Relaxed structures: R-3m PtCoO2(0001) on P63/mmc Hf(0001)

9 cells of PtCoO2(0001) on 7 of Hf(0001), with [11-20] along [5-4-10]; the film is strained by −0.3% and −0.3% in the plane and +0.3% along its normal. The learned potential PET-MAD placed the film on the substrate, for up to three pairs of terminations. DFT then relaxed up to 6 Å on each side of the interface, with the rest of the substrate held and the rest of the film rigid, and the same atoms of each slab alone.

The interface (18 Co, 35 Hf, 36 O and 18 Pt atoms), relaxed in r2SCAN+rVV10:
107
Lattice="-1.5914 8.269 0 -6.3655 -5.5126 0 0 0 35.84" pbc="T T F"
Hf -6.369 -1.838 6.856
Hf -3.186 -1.838 6.856
Hf -4.778 0.919 6.856
Hf -1.595 0.919 6.856
Hf -6.369 3.675 6.856
Hf -3.186 3.675 6.856
Hf -1.595 6.431 6.856
Hf -6.366 -3.676 9.277
Hf -4.775 -0.92 9.277
Hf -1.592 -0.92 9.277
Hf -6.366 1.836 9.277
Hf -3.183 1.836 9.277
Hf -4.775 4.593 9.277
Hf -1.592 4.593 9.277
Hf -6.365 -1.837 11.839
Hf -3.183 -1.837 11.839
Hf -4.774 0.919 11.839
Hf -1.591 0.919 11.839
Hf -6.365 3.675 11.839
Hf -3.183 3.675 11.839
Hf -1.591 6.431 11.839
Hf -6.347 1.836 14.319
Hf -3.193 1.862 14.322
Hf -4.786 4.596 14.315
Hf -6.387 -3.687 14.364
Hf -4.718 -0.911 14.38
Hf -1.575 -0.922 14.398
Hf -1.598 4.645 14.374
Hf -6.365 -1.839 16.774
Hf -3.116 -1.965 16.879
Hf -4.767 0.816 16.947
Hf -1.722 0.931 16.853
Hf -6.466 3.719 16.937
Hf -3.113 3.702 16.907
Hf -1.498 6.508 16.889
Pt -5.273 -2.931 18.995
Pt -6.026 -0.33 18.998
Pt -3.551 1.715 19.043
Pt -6.25 2.223 19.028
Pt -1.534 3.296 18.988
Pt -4.483 4.306 19.027
Pt -3.302 -0.862 19.085
Pt -0.724 0.492 19.073
Pt -2.488 5.987 19.086
O -5.327 -3.054 21.224
O -3.216 -1.216 21.245
O -5.868 -0.314 21.224
O -1.071 0.609 21.241
O -3.726 1.538 21.231
O -6.375 2.436 21.223
O -1.607 3.364 21.224
O -4.276 4.284 21.225
O -2.155 6.118 21.243
Co -4.802 -1.531 22.195
Co -2.671 0.309 22.198
Co -5.324 1.219 22.189
Co -0.549 2.142 22.192
Co -3.202 3.064 22.189
Co -5.86 3.978 22.186
Co -1.086 4.894 22.192
Co -3.744 5.816 22.196
Co -1.609 7.649 22.194
O -5.854 -4.599 23.165
O -3.744 -2.761 23.166
O -6.39 -1.839 23.167
O -1.612 -0.921 23.168
O -4.264 0.001 23.168
O -6.913 0.912 23.166
O -2.141 1.843 23.167
O -4.796 2.754 23.163
O -2.679 4.594 23.166
Pt -5.855 -4.592 25.172
Pt -3.733 -2.754 25.172
Pt -6.385 -1.835 25.172
Pt -1.611 -0.917 25.172
Pt -4.263 0.002 25.172
Pt -6.916 0.921 25.172
Pt -2.142 1.84 25.172
Pt -4.794 2.759 25.172
Pt -2.672 4.596 25.172
O -5.852 -4.587 27.141
O -3.73 -2.75 27.141
O -6.383 -1.831 27.141
O -1.608 -0.912 27.141
O -4.261 0.007 27.141
O -6.913 0.926 27.141
O -2.139 1.844 27.141
O -4.791 2.763 27.141
O -2.669 4.601 27.141
Co -5.323 -3.057 28.143
Co -3.201 -1.22 28.143
Co -5.853 -0.301 28.143
Co -1.079 0.618 28.143
Co -3.731 1.537 28.143
Co -6.384 2.455 28.143
Co -1.61 3.374 28.143
Co -4.262 4.293 28.143
Co -2.14 6.131 28.143
O -4.793 -1.526 29.017
O -2.671 0.311 29.017
O -5.323 1.23 29.017
O -0.549 2.149 29.017
O -3.201 3.068 29.017
O -5.853 3.986 29.017
O -1.079 4.905 29.017
O -3.732 5.824 29.017
O -1.61 7.662 29.017

The strained slab of R-3m PtCoO2(0001) alone (18 Co, 36 O and 18 Pt atoms), relaxed in r2SCAN+rVV10:
72
Lattice="-1.5914 8.269 0 -6.3655 -5.5126 0 0 0 23.04" pbc="T T F"
Pt -5.324 -3.096 6.582
Pt -3.202 -1.258 6.582
Pt -5.854 -0.339 6.582
Pt -1.08 0.58 6.582
Pt -3.733 1.498 6.582
Pt -6.385 2.417 6.582
Pt -1.611 3.336 6.582
Pt -4.263 4.255 6.582
Pt -2.141 6.092 6.582
O -5.318 -3.079 8.655
O -3.196 -1.241 8.655
O -5.849 -0.322 8.655
O -1.075 0.596 8.655
O -3.727 1.515 8.655
O -6.379 2.434 8.655
O -1.605 3.352 8.655
O -4.257 4.271 8.655
O -2.136 6.109 8.655
Co -4.787 -1.547 9.621
Co -2.666 0.291 9.621
Co -5.318 1.21 9.621
Co -0.544 2.128 9.621
Co -3.196 3.047 9.621
Co -5.848 3.966 9.62
Co -1.075 4.885 9.621
Co -3.727 5.803 9.621
Co -1.605 7.641 9.621
O -5.849 -4.611 10.598
O -3.727 -2.773 10.598
O -6.379 -1.854 10.598
O -1.605 -0.936 10.598
O -4.258 -0.017 10.598
O -6.91 0.902 10.598
O -2.136 1.821 10.598
O -4.788 2.74 10.598
O -2.666 4.577 10.598
Pt -5.848 -4.61 12.608
Pt -3.726 -2.773 12.608
Pt -6.379 -1.854 12.608
Pt -1.605 -0.935 12.608
Pt -4.257 -0.016 12.608
Pt -6.909 0.902 12.608
Pt -2.135 1.821 12.608
Pt -4.787 2.74 12.608
Pt -2.666 4.577 12.608
O -5.845 -4.606 14.578
O -3.724 -2.768 14.578
O -6.376 -1.849 14.578
O -1.602 -0.931 14.578
O -4.254 -0.012 14.578
O -6.906 0.907 14.578
O -2.132 1.826 14.578
O -4.785 2.745 14.578
O -2.663 4.582 14.578
Co -5.316 -3.076 15.58
Co -3.194 -1.238 15.58
Co -5.847 -0.319 15.58
Co -1.073 0.6 15.58
Co -3.725 1.518 15.58
Co -6.377 2.437 15.58
Co -1.603 3.356 15.58
Co -4.255 4.275 15.58
Co -2.134 6.112 15.58
O -4.786 -1.545 16.454
O -2.664 0.293 16.454
O -5.316 1.212 16.454
O -0.542 2.13 16.454
O -3.195 3.049 16.454
O -5.847 3.968 16.454
O -1.073 4.887 16.454
O -3.725 5.806 16.454
O -1.603 7.643 16.454

The interface (18 Co, 35 Hf, 36 O and 18 Pt atoms), relaxed in r2SCAN+rVV10:
107
Lattice="-1.5914 8.269 0 -6.3655 -5.5126 0 0 0 35.84" pbc="T T F"
Hf -6.369 -1.838 7.029
Hf -3.186 -1.838 7.029
Hf -4.778 0.919 7.029
Hf -1.595 0.919 7.029
Hf -6.369 3.675 7.029
Hf -3.186 3.675 7.029
Hf -1.595 6.431 7.029
Hf -6.366 -3.676 9.449
Hf -4.775 -0.92 9.449
Hf -1.592 -0.92 9.449
Hf -6.366 1.836 9.449
Hf -3.183 1.836 9.449
Hf -4.775 4.593 9.449
Hf -1.592 4.593 9.449
Hf -6.365 -1.837 12.012
Hf -3.183 -1.837 12.012
Hf -4.774 0.919 12.012
Hf -1.591 0.919 12.012
Hf -6.365 3.675 12.012
Hf -3.183 3.675 12.012
Hf -1.591 6.431 12.012
Hf -4.8 -0.908 14.515
Hf -1.574 -0.898 14.518
Hf -6.358 1.85 14.524
Hf -4.767 4.573 14.515
Hf -6.364 -3.708 14.595
Hf -3.208 1.862 14.593
Hf -1.555 4.603 14.594
Hf -3.187 -1.848 16.885
Hf -6.34 -1.936 17.032
Hf -4.88 0.84 17.03
Hf -1.686 0.933 17.035
Hf -6.256 3.615 17.025
Hf -3.119 3.738 17.034
Hf -1.607 6.543 17.026
O -1.591 2.746 18.268
O -6.366 1.83 18.475
O -5.318 -3.643 18.762
O -5.82 -0.885 18.761
O -1.026 -0.049 18.761
O -3.663 0.893 18.759
O -4.288 3.65 18.764
O -2.153 5.463 18.76
O -3.181 -1.851 18.88
Co -4.778 -2.141 19.877
Co -2.632 -0.325 19.878
Co -5.304 0.615 19.87
Co -0.52 1.526 19.854
Co -3.179 2.424 19.853
Co -5.848 3.348 19.868
Co -1.073 4.276 19.851
Co -3.723 5.18 19.878
Co -1.576 7.021 19.868
O -6.384 -2.451 20.799
O -4.24 -0.615 20.833
O -6.893 0.307 20.814
O -2.1 1.221 20.799
O -4.787 2.125 20.815
O -7.413 3.041 20.815
O -2.653 3.946 20.799
O -5.314 4.883 20.833
O -3.174 6.718 20.833
Pt -6.373 -2.456 22.819
Pt -4.241 -0.626 22.828
Pt -6.899 0.3 22.823
Pt -2.113 1.214 22.819
Pt -4.777 2.128 22.823
Pt -7.415 3.051 22.823
Pt -2.652 3.962 22.819
Pt -5.305 4.89 22.828
Pt -3.185 6.726 22.828
O -6.364 -2.462 24.819
O -4.242 -0.624 24.819
O -6.894 0.295 24.819
O -2.12 1.213 24.819
O -4.773 2.132 24.819
O -7.425 3.051 24.819
O -2.651 3.97 24.819
O -5.303 4.888 24.819
O -3.181 6.726 24.819
Co -5.304 -3.687 25.785
Co -3.182 -1.849 25.785
Co -5.834 -0.931 25.785
Co -1.06 -0.012 25.785
Co -3.713 0.907 25.785
Co -6.365 1.826 25.785
Co -1.591 2.744 25.785
Co -4.243 3.663 25.785
Co -2.121 5.501 25.785
O -4.773 -2.156 26.724
O -2.651 -0.318 26.724
O -5.304 0.601 26.724
O -0.53 1.52 26.724
O -3.182 2.438 26.724
O -5.834 3.357 26.724
O -1.06 4.276 26.724
O -3.712 5.195 26.724
O -1.591 7.032 26.724
Pt -4.771 -2.133 28.836
Pt -2.649 -0.296 28.836
Pt -5.301 0.623 28.836
Pt -0.527 1.542 28.836
Pt -3.179 2.461 28.836
Pt -5.832 3.38 28.836
Pt -1.057 4.298 28.836
Pt -3.71 5.217 28.836
Pt -1.588 7.055 28.836

The strained slab of R-3m PtCoO2(0001) alone (18 Co, 36 O and 18 Pt atoms), relaxed in r2SCAN+rVV10:
72
Lattice="-1.5914 8.269 0 -6.3655 -5.5126 0 0 0 23.04" pbc="T T F"
O -5.301 -3.68 6.55
O -3.179 -1.843 6.55
O -5.832 -0.924 6.549
O -1.058 -0.005 6.55
O -3.71 0.914 6.55
O -6.362 1.832 6.549
O -1.588 2.751 6.55
O -4.24 3.67 6.55
O -2.119 5.507 6.549
Co -4.771 -2.149 7.439
Co -2.649 -0.312 7.439
Co -5.301 0.607 7.439
Co -0.527 1.526 7.439
Co -3.179 2.445 7.439
Co -5.832 3.363 7.439
Co -1.058 4.282 7.439
Co -3.71 5.201 7.439
Co -1.588 7.038 7.439
O -6.362 -2.454 8.447
O -4.24 -0.617 8.447
O -6.893 0.302 8.447
O -2.119 1.221 8.447
O -4.771 2.139 8.447
O -7.423 3.058 8.447
O -2.649 3.977 8.447
O -5.301 4.896 8.447
O -3.179 6.734 8.447
Pt -6.363 -2.454 10.429
Pt -4.241 -0.617 10.429
Pt -6.893 0.302 10.429
Pt -2.119 1.221 10.429
Pt -4.771 2.139 10.429
Pt -7.424 3.058 10.429
Pt -2.65 3.977 10.429
Pt -5.302 4.896 10.429
Pt -3.18 6.733 10.429
O -6.364 -2.455 12.438
O -4.242 -0.618 12.438
O -6.895 0.301 12.438
O -2.121 1.22 12.438
O -4.773 2.138 12.438
O -7.425 3.057 12.438
O -2.651 3.976 12.438
O -5.303 4.895 12.438
O -3.182 6.732 12.438
Co -5.304 -3.681 13.403
Co -3.182 -1.843 13.403
Co -5.835 -0.924 13.403
Co -1.061 -0.005 13.403
Co -3.713 0.913 13.403
Co -6.365 1.832 13.403
Co -1.591 2.751 13.403
Co -4.243 3.67 13.403
Co -2.122 5.507 13.403
O -4.773 -2.149 14.342
O -2.652 -0.312 14.342
O -5.304 0.607 14.342
O -0.53 1.526 14.342
O -3.182 2.445 14.342
O -5.834 3.363 14.342
O -1.06 4.282 14.342
O -3.713 5.201 14.342
O -1.591 7.038 14.342
Pt -4.771 -2.127 16.455
Pt -2.649 -0.289 16.455
Pt -5.301 0.629 16.455
Pt -0.527 1.548 16.455
Pt -3.18 2.467 16.455
Pt -5.832 3.386 16.455
Pt -1.058 4.305 16.455
Pt -3.71 5.223 16.455
Pt -1.588 7.061 16.455
